Relaxed crystal structures

CaLuNi2Ge4 (Amm2), relaxed in r2SCAN:
{"group": "Amm2", "cell": {"a": 4.02, "b": 4.08, "c": 17.094}, "sites": [["Ca", "2a", 0, 0, 0], ["Lu", "2b", 0.5, 0, 0.2191], ["Ni", "2a", 0, 0, 0.782], ["Ni", "2b", 0.5, 0, 0.4285], ["Ge", "2a", 0, 0, 0.3565], ["Ge", "2a", 0, 0, 0.6501], ["Ge", "2b", 0.5, 0, 0.5651], ["Ge", "2b", 0.5, 0, 0.8558]]}

Ca6NiGe (Amm2), relaxed in r2SCAN:
{"group": "Amm2", "cell": {"a": 9.471, "b": 4.273, "c": 12.627}, "sites": [["Ni", "2a", 0, 0, 0.744], ["Ca", "2a", 0, 0, 0.4072], ["Ca", "4c", 0.1824, 0, 0.1383], ["Ge", "2b", 0.5, 0, 0.2338], ["Ca", "2b", 0.5, 0, 0.5667], ["Ca", "4c", 0.316, 0, 0.8374]]}

CaLuNi (Cmcm), relaxed in r2SCAN:
{"group": "Cmcm", "cell": {"a": 3.691, "b": 21.322, "c": 3.942}, "sites": [["Ni", "4c", 0, 0.0355, 0.25], ["Lu", "4c", 0, 0.4353, 0.25], ["Ca", "4c", 0, 0.182, 0.25]]}

Ca5Lu3Ni4 (Pmm2), relaxed in r2SCAN:
{"group": "Pmm2", "cell": {"a": 3.839, "b": 3.919, "c": 21.411}, "sites": [["Lu", "1c", 0.5, 0, 0], ["Ni", "1b", 0, 0.5, 0.0292], ["Ni", "1a", 0, 0, 0.0956], ["Lu", "1d", 0.5, 0.5, 0.1294], ["Lu", "1a", 0, 0, 0.2298], ["Ni", "1d", 0.5, 0.5, 0.2595], ["Ni", "1c", 0.5, 0, 0.3212], ["Ca", "1b", 0, 0.5, 0.3678], ["Ca", "1c", 0.5, 0, 0.4899], ["Ca", "1b", 0, 0.5, 0.6208], ["Ca", "1c", 0.5, 0, 0.7532], ["Ca", "1b", 0, 0.5, 0.8857]]}

Ca3Lu2Ni2 (Cmmm), relaxed in r2SCAN:
{"group": "Cmmm", "cell": {"a": 3.901, "b": 27.015, "c": 3.743}, "sites": [["Ca", "2a", 0, 0, 0], ["Ca", "4j", 0, 0.3935, 0.5], ["Lu", "4i", 0, 0.1989, 0], ["Ni", "4j", 0, 0.2782, 0.5]]}

CaLuNi (Pmmn), relaxed in r2SCAN:
{"group": "Pmmn", "origin": 2, "cell": {"a": 3.738, "b": 3.928, "c": 21.356}, "sites": [["Lu", "2a", 0.25, 0.25, 0.0517], ["Ni", "2a", 0.25, 0.25, 0.9153], ["Ni", "2b", 0.25, 0.75, 0.8463], ["Lu", "2b", 0.25, 0.75, 0.1824], ["Ca", "2b", 0.25, 0.75, 0.7018], ["Ca", "2b", 0.25, 0.75, 0.4329]]}
